Relaxed structures from a DFT study of ClF3 adsorbed on Ir(111), with a quarter layer of O in fcc hollows (2×2)

They can include metastable forms and reference structures, such as a clean host or a free molecule. Learned potentials proposed many of the starting structures, and made any amorphous part.

A slab (ClF3Ir64O4), relaxed in r2SCAN+rVV10 with the first 32 atoms held:
72
Lattice="10.8437 0 0 -5.4218 9.3909 0 0 0 29" pbc="T T F"
Ir 0 1.565 5
Ir 2.711 1.565 5
Ir 5.422 1.565 5
Ir 8.133 1.565 5
Ir -1.355 3.913 5
Ir 1.355 3.913 5
Ir 4.066 3.913 5
Ir 6.777 3.913 5
Ir -2.711 6.261 5
Ir 0 6.261 5
Ir 2.711 6.261 5
Ir 5.422 6.261 5
Ir -4.066 8.608 5
Ir -1.355 8.608 5
Ir 1.355 8.608 5
Ir 4.066 8.608 5
Ir 1.355 0.783 7.213
Ir 4.066 0.783 7.213
Ir 6.777 0.783 7.213
Ir 9.488 0.783 7.213
Ir 0 3.13 7.213
Ir 2.711 3.13 7.213
Ir 5.422 3.13 7.213
Ir 8.133 3.13 7.213
Ir -1.355 5.478 7.213
Ir 1.355 5.478 7.213
Ir 4.066 5.478 7.213
Ir 6.777 5.478 7.213
Ir -2.711 7.826 7.213
Ir 0 7.826 7.213
Ir 2.711 7.826 7.213
Ir 5.422 7.826 7.213
Ir -1.352 2.347 9.382
Ir 4.073 2.346 9.384
Ir 6.782 2.343 9.398
Ir 1.359 2.357 9.424
Ir -2.705 4.689 9.38
Ir -0.004 4.69 9.376
Ir 2.721 4.691 9.371
Ir 5.425 4.69 9.383
Ir -4.062 7.043 9.384
Ir -1.347 7.039 9.403
Ir 1.358 7.048 9.392
Ir 4.064 7.039 9.404
Ir -5.415 9.385 9.375
Ir -2.708 9.385 9.381
Ir 0.014 9.383 9.401
Ir 2.704 9.383 9.409
Ir 0.049 1.583 11.638
Ir 2.659 1.587 11.641
Ir 5.474 1.607 11.634
Ir 8.077 1.607 11.633
Ir 6.778 3.845 11.635
Ir -1.345 3.909 11.562
Ir 1.355 3.855 11.598
Ir 4.059 3.912 11.559
Ir -2.655 6.287 11.632
Ir -0.063 6.276 11.591
Ir 2.775 6.274 11.592
Ir 5.366 6.289 11.638
Ir -1.375 8.543 11.628
Ir 4.088 8.549 11.627
Ir -4.065 8.604 11.56
Ir 1.359 8.591 11.606
O 4.077 0.773 12.837
O 9.476 0.777 12.841
O 6.779 5.479 12.834
O 1.355 5.57 12.923
F 1.346 8.513 13.661
Cl 1.342 6.659 14.73
F 1.34 5.22 15.556
F 1.331 7.523 16.184

A slab (ClF3Ir64O4), relaxed in r2SCAN+rVV10 with the first 32 atoms held:
72
Lattice="10.8437 0 0 -5.4218 9.3909 0 0 0 29" pbc="T T F"
Ir 0 1.565 5
Ir 2.711 1.565 5
Ir 5.422 1.565 5
Ir 8.133 1.565 5
Ir -1.355 3.913 5
Ir 1.355 3.913 5
Ir 4.066 3.913 5
Ir 6.777 3.913 5
Ir -2.711 6.261 5
Ir 0 6.261 5
Ir 2.711 6.261 5
Ir 5.422 6.261 5
Ir -4.066 8.608 5
Ir -1.355 8.608 5
Ir 1.355 8.608 5
Ir 4.066 8.608 5
Ir 1.355 0.783 7.213
Ir 4.066 0.783 7.213
Ir 6.777 0.783 7.213
Ir 9.488 0.783 7.213
Ir 0 3.13 7.213
Ir 2.711 3.13 7.213
Ir 5.422 3.13 7.213
Ir 8.133 3.13 7.213
Ir -1.355 5.478 7.213
Ir 1.355 5.478 7.213
Ir 4.066 5.478 7.213
Ir 6.777 5.478 7.213
Ir -2.711 7.826 7.213
Ir 0 7.826 7.213
Ir 2.711 7.826 7.213
Ir 5.422 7.826 7.213
Ir -0.001 0 9.369
Ir 4.071 2.35 9.378
Ir 6.777 2.345 9.392
Ir -1.357 2.352 9.381
Ir 1.357 2.351 9.385
Ir -2.7 4.692 9.375
Ir 0.003 4.718 9.426
Ir 2.717 4.696 9.377
Ir 5.418 4.693 9.377
Ir -4.067 7.046 9.37
Ir -1.352 7.044 9.406
Ir 1.352 7.044 9.425
Ir 4.063 7.047 9.387
Ir -2.709 9.386 9.373
Ir 0.018 9.38 9.396
Ir 2.704 9.385 9.394
Ir 0.067 1.601 11.623
Ir 2.649 1.594 11.628
Ir 5.473 1.619 11.628
Ir 8.061 1.618 11.633
Ir 1.364 3.786 11.62
Ir -1.362 3.91 11.556
Ir 4.065 3.915 11.556
Ir 6.774 3.858 11.632
Ir -2.718 6.293 11.601
Ir 2.823 6.314 11.62
Ir 5.371 6.296 11.632
Ir 4.066 8.539 11.629
Ir -4.086 8.615 11.552
Ir -1.414 8.583 11.595
Ir -0.129 6.314 11.705
Ir 1.336 8.62 11.666
O 1.416 5.435 12.707
O 4.055 0.804 12.829
O 9.507 0.792 12.794
O 6.762 5.476 12.848
F -0.524 6.729 13.622
Cl 1.025 8.513 14.027
F 7.398 0.449 14.384
F 0.826 8.427 15.926

A slab (ClF3Ir64O4), relaxed in r2SCAN+rVV10 with the first 32 atoms held:
72
Lattice="10.8437 0 0 -5.4218 9.3909 0 0 0 29" pbc="T T F"
Ir 0 1.565 5
Ir 2.711 1.565 5
Ir 5.422 1.565 5
Ir 8.133 1.565 5
Ir -1.355 3.913 5
Ir 1.355 3.913 5
Ir 4.066 3.913 5
Ir 6.777 3.913 5
Ir -2.711 6.261 5
Ir 0 6.261 5
Ir 2.711 6.261 5
Ir 5.422 6.261 5
Ir -4.066 8.608 5
Ir -1.355 8.608 5
Ir 1.355 8.608 5
Ir 4.066 8.608 5
Ir 1.355 0.783 7.213
Ir 4.066 0.783 7.213
Ir 6.777 0.783 7.213
Ir 9.488 0.783 7.213
Ir 0 3.13 7.213
Ir 2.711 3.13 7.213
Ir 5.422 3.13 7.213
Ir 8.133 3.13 7.213
Ir -1.355 5.478 7.213
Ir 1.355 5.478 7.213
Ir 4.066 5.478 7.213
Ir 6.777 5.478 7.213
Ir -2.711 7.826 7.213
Ir 0 7.826 7.213
Ir 2.711 7.826 7.213
Ir 5.422 7.826 7.213
Ir 1.355 2.343 9.404
Ir 4.069 2.349 9.384
Ir 6.781 2.346 9.394
Ir -1.352 2.35 9.383
Ir -2.703 4.692 9.38
Ir 0.002 4.692 9.384
Ir 2.719 4.69 9.38
Ir 5.422 4.691 9.384
Ir -4.061 7.044 9.384
Ir -1.351 7.042 9.397
Ir 1.36 7.044 9.384
Ir 4.07 7.041 9.395
Ir -5.413 9.386 9.379
Ir -2.709 9.387 9.384
Ir 0.008 9.387 9.38
Ir 2.712 9.387 9.38
Ir 0.057 1.599 11.629
Ir 2.648 1.602 11.639
Ir 5.484 1.6 11.634
Ir 8.075 1.605 11.616
Ir 1.356 3.846 11.636
Ir 6.779 3.841 11.633
Ir -1.353 3.911 11.561
Ir 4.069 3.913 11.561
Ir -2.648 6.297 11.634
Ir -0.062 6.299 11.636
Ir 2.771 6.296 11.635
Ir 5.357 6.299 11.635
Ir -1.353 8.539 11.635
Ir 4.072 8.54 11.615
Ir -4.065 8.609 11.56
Ir 1.362 8.61 11.561
O 4.069 0.785 12.824
O 1.357 5.481 12.826
O 6.775 5.477 12.819
O 9.47 0.772 12.85
F 7.153 1.448 14.825
F 3.452 7.826 14.821
Cl 2.627 9.352 14.802
F 1.558 8.74 15.867

A slab (ClF3Ir64O4), relaxed in r2SCAN+rVV10 with the first 32 atoms held:
72
Lattice="10.8437 0 0 -5.4218 9.3909 0 0 0 29" pbc="T T F"
Ir 0 1.565 5
Ir 2.711 1.565 5
Ir 5.422 1.565 5
Ir 8.133 1.565 5
Ir -1.355 3.913 5
Ir 1.355 3.913 5
Ir 4.066 3.913 5
Ir 6.777 3.913 5
Ir -2.711 6.261 5
Ir 0 6.261 5
Ir 2.711 6.261 5
Ir 5.422 6.261 5
Ir -4.066 8.608 5
Ir -1.355 8.608 5
Ir 1.355 8.608 5
Ir 4.066 8.608 5
Ir 1.355 0.783 7.213
Ir 4.066 0.783 7.213
Ir 6.777 0.783 7.213
Ir 9.488 0.783 7.213
Ir 0 3.13 7.213
Ir 2.711 3.13 7.213
Ir 5.422 3.13 7.213
Ir 8.133 3.13 7.213
Ir -1.355 5.478 7.213
Ir 1.355 5.478 7.213
Ir 4.066 5.478 7.213
Ir 6.777 5.478 7.213
Ir -2.711 7.826 7.213
Ir 0 7.826 7.213
Ir 2.711 7.826 7.213
Ir 5.422 7.826 7.213
Ir 5.427 4.697 9.344
Ir 1.358 2.347 9.387
Ir 6.78 2.347 9.397
Ir -1.353 2.357 9.393
Ir 4.071 2.355 9.383
Ir -2.701 4.694 9.446
Ir -0.015 4.691 9.403
Ir 2.723 4.69 9.379
Ir -1.359 7.041 9.415
Ir 4.069 7.041 9.406
Ir 1.357 7.051 9.392
Ir -5.41 9.38 9.391
Ir -2.718 9.381 9.398
Ir 0.011 9.383 9.39
Ir 2.708 9.387 9.4
Ir -4.058 7.046 9.451
Ir 0.082 1.614 11.616
Ir 2.683 1.623 11.622
Ir 5.458 1.564 11.617
Ir 8.066 1.605 11.608
Ir -1.348 3.901 11.604
Ir 1.387 3.869 11.624
Ir 4.1 3.923 11.61
Ir 6.764 3.882 11.604
Ir -2.672 6.282 11.612
Ir 0.005 6.29 11.595
Ir 2.727 6.29 11.609
Ir 5.396 6.277 11.607
Ir 4.069 8.541 11.61
Ir -4.066 8.616 11.602
Ir -1.326 8.594 11.598
Ir 1.376 8.614 11.622
O 9.5 0.795 12.788
O 4.055 0.795 12.859
O 5.466 4.736 12.914
O 1.363 5.463 12.864
F -1.265 3.77 13.526
F -4.136 8.786 13.521
F 1.359 8.623 13.553
Cl -2.509 6.383 13.867

A slab (ClF3Ir64O4), relaxed in r2SCAN+rVV10 with the first 32 atoms held:
72
Lattice="10.8437 0 0 -5.4218 9.3909 0 0 0 29" pbc="T T F"
Ir 0 1.565 5
Ir 2.711 1.565 5
Ir 5.422 1.565 5
Ir 8.133 1.565 5
Ir -1.355 3.913 5
Ir 1.355 3.913 5
Ir 4.066 3.913 5
Ir 6.777 3.913 5
Ir -2.711 6.261 5
Ir 0 6.261 5
Ir 2.711 6.261 5
Ir 5.422 6.261 5
Ir -4.066 8.608 5
Ir -1.355 8.608 5
Ir 1.355 8.608 5
Ir 4.066 8.608 5
Ir 1.355 0.783 7.213
Ir 4.066 0.783 7.213
Ir 6.777 0.783 7.213
Ir 9.488 0.783 7.213
Ir 0 3.13 7.213
Ir 2.711 3.13 7.213
Ir 5.422 3.13 7.213
Ir 8.133 3.13 7.213
Ir -1.355 5.478 7.213
Ir 1.355 5.478 7.213
Ir 4.066 5.478 7.213
Ir 6.777 5.478 7.213
Ir -2.711 7.826 7.213
Ir 0 7.826 7.213
Ir 2.711 7.826 7.213
Ir 5.422 7.826 7.213
Ir 5.432 0.015 9.43
Ir 1.351 2.348 9.384
Ir 4.069 2.345 9.382
Ir 6.779 2.347 9.401
Ir -1.356 2.362 9.392
Ir -0.014 4.691 9.393
Ir 2.724 4.688 9.367
Ir 5.425 4.694 9.382
Ir 8.125 4.679 9.43
Ir -1.357 7.044 9.377
Ir 4.064 7.047 9.384
Ir -4.067 7.054 9.399
Ir 1.353 7.058 9.393
Ir -5.406 9.382 9.389
Ir -2.721 9.386 9.399
Ir 2.698 9.384 9.392
Ir 4.047 3.924 11.547
Ir 0.061 1.601 11.623
Ir 2.627 1.623 11.625
Ir 8.139 1.562 11.578
Ir 1.373 3.847 11.619
Ir -1.332 3.913 11.605
Ir -2.617 6.314 11.615
Ir -0.055 6.293 11.607
Ir 2.777 6.278 11.619
Ir 5.33 6.305 11.624
Ir -1.355 8.501 11.615
Ir 4.066 8.537 11.623
Ir -4.063 8.607 11.591
Ir 1.367 8.588 11.605
Ir 5.501 1.582 11.676
Ir 6.802 3.836 11.676
O 4.005 0.726 12.764
O 9.52 0.764 12.829
O 1.346 5.484 12.813
O 6.796 5.559 12.764
F -1.36 3.907 13.54
F -4.074 8.613 13.526
F 1.359 8.614 13.54
Cl 6.05 2.768 13.719

A slab (ClF3Ir64O4), relaxed in rev-vdW-DF2 with the first 32 atoms held:
72
Lattice="10.9141 0 0 -5.4571 9.4519 0 0 0 29.1885" pbc="T T F"
Ir 0 1.575 5.033
Ir 2.729 1.575 5.033
Ir 5.457 1.575 5.033
Ir 8.186 1.575 5.033
Ir -1.364 3.938 5.033
Ir 1.364 3.938 5.033
Ir 4.092 3.938 5.033
Ir 6.821 3.938 5.033
Ir -2.729 6.302 5.033
Ir 0 6.302 5.033
Ir 2.729 6.302 5.033
Ir 5.457 6.302 5.033
Ir -4.092 8.664 5.033
Ir -1.364 8.664 5.033
Ir 1.364 8.664 5.033
Ir 4.092 8.664 5.033
Ir 1.364 0.788 7.26
Ir 4.092 0.788 7.26
Ir 6.821 0.788 7.26
Ir 9.55 0.788 7.26
Ir 0 3.15 7.26
Ir 2.729 3.15 7.26
Ir 5.457 3.15 7.26
Ir 8.186 3.15 7.26
Ir -1.364 5.514 7.26
Ir 1.364 5.514 7.26
Ir 4.092 5.514 7.26
Ir 6.821 5.514 7.26
Ir -2.729 7.877 7.26
Ir 0 7.877 7.26
Ir 2.729 7.877 7.26
Ir 5.457 7.877 7.26
Ir -1.362 2.361 9.444
Ir 4.099 2.361 9.446
Ir -2.725 4.721 9.442
Ir -0.003 4.722 9.438
Ir 2.737 4.723 9.434
Ir 5.46 4.721 9.445
Ir -4.089 7.088 9.445
Ir -5.452 9.447 9.436
Ir -2.726 9.447 9.442
Ir 1.368 2.371 9.489
Ir 6.825 2.358 9.465
Ir -1.357 7.086 9.47
Ir 1.366 7.093 9.451
Ir 4.091 7.085 9.47
Ir 0.014 9.444 9.463
Ir 2.72 9.444 9.471
Ir -1.353 3.935 11.636
Ir 4.084 3.938 11.633
Ir -4.092 8.661 11.635
Ir 0.045 1.591 11.71
Ir 2.681 1.595 11.714
Ir 5.504 1.615 11.706
Ir 8.135 1.615 11.706
Ir 1.364 3.886 11.671
Ir 6.822 3.875 11.707
Ir -2.677 6.326 11.704
Ir -0.06 6.314 11.663
Ir 2.79 6.312 11.663
Ir 5.405 6.327 11.711
Ir -1.386 8.606 11.7
Ir 1.367 8.645 11.681
Ir 4.116 8.61 11.699
O 4.103 0.78 12.931
O 9.538 0.782 12.933
O 6.823 5.513 12.926
O 1.365 5.62 13.009
F 1.357 8.545 13.75
Cl 1.379 6.699 14.872
F 1.397 5.225 15.704
F 1.39 7.586 16.364

A slab (ClF3Ir64O4), relaxed in vdW-DF2 with the first 32 atoms held:
72
Lattice="11.2731 0 0 -5.6365 9.7628 0 0 0 30.1484" pbc="T T F"
Ir 0 1.627 5.198
Ir 2.818 1.627 5.198
Ir 5.637 1.627 5.198
Ir 8.455 1.627 5.198
Ir -1.409 4.068 5.198
Ir 1.409 4.068 5.198
Ir 4.227 4.068 5.198
Ir 7.045 4.068 5.198
Ir -2.818 6.509 5.198
Ir 0 6.509 5.198
Ir 2.818 6.509 5.198
Ir 5.637 6.509 5.198
Ir -4.227 8.949 5.198
Ir -1.409 8.949 5.198
Ir 1.409 8.949 5.198
Ir 4.227 8.949 5.198
Ir 1.409 0.814 7.499
Ir 4.227 0.814 7.499
Ir 7.045 0.814 7.499
Ir 9.864 0.814 7.499
Ir 0 3.254 7.499
Ir 2.818 3.254 7.499
Ir 5.637 3.254 7.499
Ir 8.455 3.254 7.499
Ir -1.409 5.695 7.499
Ir 1.409 5.695 7.499
Ir 4.227 5.695 7.499
Ir 7.045 5.695 7.499
Ir -2.818 8.136 7.499
Ir 0 8.136 7.499
Ir 2.818 8.136 7.499
Ir 5.637 8.136 7.499
Ir 2.82 0.001 9.728
Ir 9.862 2.442 9.729
Ir -2.81 4.872 9.725
Ir 0.004 4.882 9.731
Ir 7.037 7.32 9.728
Ir 5.634 9.757 9.74
Ir 1.408 2.441 9.756
Ir 7.043 2.442 9.757
Ir 4.228 2.454 9.771
Ir 2.832 4.898 9.815
Ir 5.615 4.878 9.774
Ir -1.413 7.323 9.758
Ir 1.423 7.328 9.806
Ir 4.227 7.335 9.781
Ir 0.024 9.752 9.758
Ir 2.811 9.755 9.789
Ir 4.23 4.033 12.049
Ir -1.4 4.065 11.998
Ir -4.202 8.95 12.004
Ir 1.383 8.96 12.036
Ir 0.059 1.649 12.099
Ir 2.677 1.661 12.078
Ir 5.777 1.706 12.082
Ir 8.393 1.702 12.104
Ir 1.369 3.9 12.093
Ir 7.087 3.975 12.101
Ir -2.749 6.539 12.108
Ir 5.649 6.543 12.055
Ir -0.152 6.555 12.085
Ir 2.966 6.562 12.148
Ir -1.445 8.807 12.089
Ir 4.305 8.85 12.168
O 4.241 0.815 13.134
O 1.36 5.652 13.12
O 9.857 0.858 13.286
O 7.076 5.666 13.291
F 4.236 4.011 14.029
F 1.255 9.026 14.018
Cl 3.776 7.447 14.34
F 3.083 6.355 15.822

A slab (ClF3Ir64O4), relaxed in rev-vdW-DF2 with the first 32 atoms held:
72
Lattice="10.9141 0 0 -5.4571 9.4519 0 0 0 29.1885" pbc="T T F"
Ir 0 1.575 5.033
Ir 2.729 1.575 5.033
Ir 5.457 1.575 5.033
Ir 8.186 1.575 5.033
Ir -1.364 3.938 5.033
Ir 1.364 3.938 5.033
Ir 4.092 3.938 5.033
Ir 6.821 3.938 5.033
Ir -2.729 6.302 5.033
Ir 0 6.302 5.033
Ir 2.729 6.302 5.033
Ir 5.457 6.302 5.033
Ir -4.092 8.664 5.033
Ir -1.364 8.664 5.033
Ir 1.364 8.664 5.033
Ir 4.092 8.664 5.033
Ir 1.364 0.788 7.26
Ir 4.092 0.788 7.26
Ir 6.821 0.788 7.26
Ir 9.55 0.788 7.26
Ir 0 3.15 7.26
Ir 2.729 3.15 7.26
Ir 5.457 3.15 7.26
Ir 8.186 3.15 7.26
Ir -1.364 5.514 7.26
Ir 1.364 5.514 7.26
Ir 4.092 5.514 7.26
Ir 6.821 5.514 7.26
Ir -2.729 7.877 7.26
Ir 0 7.877 7.26
Ir 2.729 7.877 7.26
Ir 5.457 7.877 7.26
Ir 4.095 2.365 9.427
Ir 6.822 2.363 9.446
Ir 2.735 4.722 9.423
Ir 5.457 4.723 9.427
Ir -5.44 9.442 9.447
Ir -1.363 2.377 9.452
Ir 1.366 2.364 9.451
Ir -2.717 4.727 9.475
Ir -0.009 4.73 9.478
Ir -4.085 7.092 9.479
Ir -1.366 7.09 9.457
Ir 1.356 7.095 9.478
Ir 4.093 7.088 9.45
Ir -2.727 9.444 9.479
Ir 0.005 9.441 9.475
Ir 2.717 9.444 9.452
Ir 4.096 3.937 11.625
Ir 0.07 1.615 11.683
Ir 2.672 1.637 11.697
Ir 5.511 1.636 11.697
Ir 8.111 1.618 11.676
Ir -1.36 3.909 11.674
Ir 1.392 3.863 11.696
Ir 6.796 3.861 11.696
Ir -2.699 6.319 11.71
Ir -0.032 6.32 11.709
Ir 2.808 6.315 11.695
Ir 5.375 6.319 11.697
Ir -1.365 8.63 11.71
Ir 4.094 8.584 11.683
Ir -4.113 8.676 11.674
Ir 1.392 8.675 11.674
O 9.547 0.789 12.866
O 4.095 0.857 12.898
O 1.422 5.48 12.9
O 6.762 5.477 12.898
F -1.376 3.926 13.626
F -4.107 8.672 13.626
F 1.37 8.68 13.626
Cl -1.358 7.085 13.712

A slab (ClF3Ir64O4), relaxed in vdW-DF2 with the first 32 atoms held:
72
Lattice="11.2731 0 0 -5.6365 9.7628 0 0 0 30.1484" pbc="T T F"
Ir 0 1.627 5.198
Ir 2.818 1.627 5.198
Ir 5.637 1.627 5.198
Ir 8.455 1.627 5.198
Ir -1.409 4.068 5.198
Ir 1.409 4.068 5.198
Ir 4.227 4.068 5.198
Ir 7.045 4.068 5.198
Ir -2.818 6.509 5.198
Ir 0 6.509 5.198
Ir 2.818 6.509 5.198
Ir 5.637 6.509 5.198
Ir -4.227 8.949 5.198
Ir -1.409 8.949 5.198
Ir 1.409 8.949 5.198
Ir 4.227 8.949 5.198
Ir 1.409 0.814 7.499
Ir 4.227 0.814 7.499
Ir 7.045 0.814 7.499
Ir 9.864 0.814 7.499
Ir 0 3.254 7.499
Ir 2.818 3.254 7.499
Ir 5.637 3.254 7.499
Ir 8.455 3.254 7.499
Ir -1.409 5.695 7.499
Ir 1.409 5.695 7.499
Ir 4.227 5.695 7.499
Ir 7.045 5.695 7.499
Ir -2.818 8.136 7.499
Ir 0 8.136 7.499
Ir 2.818 8.136 7.499
Ir 5.637 8.136 7.499
Ir 4.23 2.441 9.724
Ir 2.827 4.877 9.719
Ir 5.638 4.879 9.723
Ir 1.41 2.441 9.756
Ir 7.044 2.442 9.751
Ir -1.407 2.453 9.76
Ir -2.801 4.885 9.783
Ir -0.01 4.889 9.787
Ir -4.214 7.324 9.789
Ir -1.413 7.324 9.75
Ir 1.397 7.327 9.787
Ir 4.228 7.321 9.756
Ir 0.006 9.746 9.783
Ir -5.616 9.751 9.752
Ir -2.813 9.75 9.789
Ir 2.808 9.755 9.759
Ir -1.401 4.029 12.044
Ir 4.234 4.064 11.999
Ir -4.248 8.961 12.045
Ir 1.447 8.962 12.043
Ir 0.138 1.7 12.075
Ir 2.743 1.713 12.097
Ir 5.717 1.709 12.097
Ir 8.321 1.704 12.066
Ir 1.45 3.959 12.095
Ir 7.015 3.957 12.097
Ir -2.748 6.543 12.096
Ir -0.066 6.546 12.096
Ir 2.933 6.527 12.095
Ir 5.525 6.531 12.096
Ir 4.233 8.794 12.075
Ir -1.404 8.872 12.096
O 9.867 0.812 13.111
O 4.232 0.867 13.226
O 1.458 5.667 13.228
O 7.002 5.664 13.226
F -1.417 4.02 14.038
F -4.267 8.972 14.039
F 1.447 8.979 14.038
Cl -1.399 7.316 14.248
